Relaxed crystal structures

TaSe3 (P21/m), relaxed in r2SCAN+rVV10:
{"group": "P2_1/m", "cell": {"a": 5.335, "b": 3.472, "c": 9.298, "beta": 97.97}, "sites": [["Ta", "2e", 0.2091, 0.25, 0.3313], ["Se", "2e", 0.0745, 0.25, 0.8285], ["Se", "2e", 0.5847, 0.25, 0.8292], ["Se", "2e", 0.7387, 0.25, 0.4533]]}

TaSe2 (P-3), relaxed in r2SCAN+rVV10:
{"group": "P-3", "cell": {"a": 12.572, "c": 6.418}, "sites": [["Ta", "1a", 0, 0, 0], ["Ta", "6g", 0.2144, 0.9297, -0.0003], ["Ta", "6g", 0.5131, 0.1517, -0.0025], ["Se", "6g", 0.1239, 0.1741, 0.2748], ["Se", "6g", 0.3523, 0.1015, 0.2695], ["Se", "6g", 0.4356, 0.4066, 0.2391], ["Se", "6g", 0.1969, 0.4853, 0.2432], ["Se", "2d", "2/3", "1/3", 0.2394]]}

Ta3Se7 (P-3), relaxed in r2SCAN+rVV10:
{"group": "P-3", "cell": {"a": 9.427, "c": 6.115}, "sites": [["Ta", "6g", 0.2804, 0.8665, 0.0052], ["Se", "6g", 0.1927, 0.2418, 0.2558], ["Se", "6g", 0.4773, 0.0993, 0.2566], ["Se", "2d", "1/3", "2/3", 0.2489]]}

Ta3Se7 (P-3), relaxed in r2SCAN+rVV10:
{"group": "P-3", "cell": {"a": 16.334, "c": 6.191}, "sites": [["Ta", "6g", 0.0263, 0.2261, 0.0187], ["Ta", "6g", 0.0957, 0.4882, 0.994], ["Ta", "6g", 0.1684, 0.7305, 0.9973], ["Se", "6g", 0.0047, 0.6658, 0.7555], ["Se", "6g", 0.0525, 0.5802, 0.2539], ["Se", "6g", 0.0541, 0.9082, 0.7482], ["Se", "6g", 0.1018, 0.8154, 0.2552], ["Se", "6g", 0.1344, 0.3794, 0.7452], ["Se", "6g", 0.1908, 0.6223, 0.7491], ["Se", "6g", 0.2308, 0.5222, 0.2631]]}

TaSe2 (C2/m), relaxed in r2SCAN+rVV10:
{"group": "C2/m", "cell": {"a": 18.199, "b": 3.485, "c": 8.794, "beta": 134.57}, "sites": [["Ta", "2a", 0, 0, 0], ["Ta", "4i", 0.6522, 0, 0.9987], ["Se", "4i", 0.644, 0, 0.2715], ["Se", "4i", 0.983, 0, 0.2739], ["Se", "4i", 0.3009, 0, 0.233]]}

Ta2Se5 (P21/m), relaxed in r2SCAN+rVV10:
{"group": "P2_1/m", "cell": {"a": 10.499, "b": 3.493, "c": 9.298, "beta": 114.92}, "sites": [["Ta", "2e", 0.1369, 0.25, 0.2236], ["Ta", "2e", 0.5909, 0.25, 0.9513], ["Se", "2e", 0.8653, 0.25, 0.9893], ["Se", "2e", -0.0123, 0.25, 0.6627], ["Se", "2e", 0.7396, 0.25, 0.5447], ["Se", "2e", 0.4088, 0.25, 0.2593], ["Se", "2e", 0.3202, 0.25, 0.8235]]}

Ta3Se7 (Pmmn), relaxed in r2SCAN+rVV10:
{"group": "Pmmn", "origin": 2, "cell": {"a": 13.908, "b": 3.503, "c": 9.145}, "sites": [["Ta", "2a", 0.25, 0.25, 0.4049], ["Ta", "4f", 0.5637, 0.25, 0.9048], ["Se", "2b", 0.25, 0.75, 0.189], ["Se", "4f", 0.6651, 0.25, 0.4211], ["Se", "4f", 0.4379, 0.25, 0.3091], ["Se", "4f", 0.378, 0.25, 0.9112]]}

Ta4Se9 (Cmcm), relaxed in r2SCAN+rVV10:
{"group": "Cmcm", "cell": {"a": 3.501, "b": 19.161, "c": 17.948}, "sites": [["Ta", "4a", 0, 0, 0], ["Ta", "4c", 0, 0.2432, 0.25], ["Ta", "8f", 0, 0.5978, 0.1052], ["Se", "4c", 0, 0.6413, 0.25], ["Se", "8f", 0, 0.827, 0.1849], ["Se", "8f", 0, 0.2, 0.1035], ["Se", "8f", 0, 0.01, 0.1481], ["Se", "8f", 0, 0.5978, 0.9674]]}

Ta3Se7 (Pmmn), no spin, relaxed in r2SCAN+rVV10:
{"group": "Pmmn", "origin": 2, "cell": {"a": 3.503, "b": 13.911, "c": 9.14}, "sites": [["Ta", "2a", 0.25, 0.25, 0.0952], ["Ta", "4e", 0.25, 0.5636, 0.5952], ["Se", "2b", 0.25, 0.75, 0.6887], ["Se", "4e", 0.25, 0.0622, 0.1908], ["Se", "4e", 0.25, 0.1221, 0.5889], ["Se", "4e", 0.25, 0.6651, 0.0788]]}

TaSe2 (Pmma), relaxed in r2SCAN+D4:
{"group": "Pmma", "cell": {"a": 18.58, "b": 3.512, "c": 8.561}, "sites": [["Ta", "2a", 0, 0, 0], ["Ta", "2e", 0.25, 0, 0.4994], ["Ta", "4j", 0.1062, 0.5, 0.2051], ["Se", "2f", 0.25, 0.5, 0.7073], ["Se", "2f", 0.25, 0.5, 0.2721], ["Se", "4i", 0.1123, 0, 0.4381], ["Se", "4i", 0.143, 0, 1.0063], ["Se", "4j", 0.9733, 0.5, 0.2214]]}

TaSe2 (C2/m), relaxed in r2SCAN+D4:
{"group": "C2/m", "cell": {"a": 18.231, "b": 3.492, "c": 8.862, "beta": 134.31}, "sites": [["Ta", "2a", 0, 0, 0], ["Ta", "4i", 0.6526, 0, 0.9993], ["Se", "4i", 0.6428, 0, 0.2678], ["Se", "4i", 0.9815, 0, 0.2696], ["Se", "4i", 0.3001, 0, 0.2304]]}

TaSe2 (R-3m), relaxed in r2SCAN+D4:
{"group": "R-3m", "cell": {"a": 10.508, "c": 19.109}, "sites": [["Ta", "3a", 0, 0, 0], ["Ta", "6c", 0, 0, 0.3293], ["Ta", "18f", 0.3092, 0, 0], ["Se", "18h", 0.1089, 0.8911, 0.9081], ["Se", "18h", 0.1118, 0.8882, 0.5827], ["Se", "18h", 0.1143, 0.8857, 0.2543]]}

Ta5Se11 (Cmcm), relaxed in r2SCAN+rVV10:
{"group": "Cmcm", "cell": {"a": 3.492, "b": 19.221, "c": 21.908}, "sites": [["Ta", "4c", 0, 0.5499, 0.25], ["Ta", "8f", 0, 0.9058, 0.1303], ["Ta", "8f", 0, 0.2983, 0.0419], ["Se", "4c", 0, 0.9485, 0.25], ["Se", "8f", 0, 0.1339, 0.1966], ["Se", "8f", 0, 0.5071, 0.1294], ["Se", "8f", 0, 0.3178, 0.1645], ["Se", "8f", 0, 0.9006, 0.0186], ["Se", "8f", 0, 0.7063, 0.0744]]}

TaSe2 (R-3m), relaxed in r2SCAN+rVV10:
{"group": "R-3m", "cell": {"a": 10.486, "c": 18.882}, "sites": [["Ta", "3a", 0, 0, 0], ["Ta", "6c", 0, 0, 0.3297], ["Ta", "18f", 0.3092, 0, 0], ["Se", "18h", 0.1089, 0.8911, 0.9068], ["Se", "18h", 0.1118, 0.8882, 0.5814], ["Se", "18h", 0.1143, 0.8857, 0.2533]]}
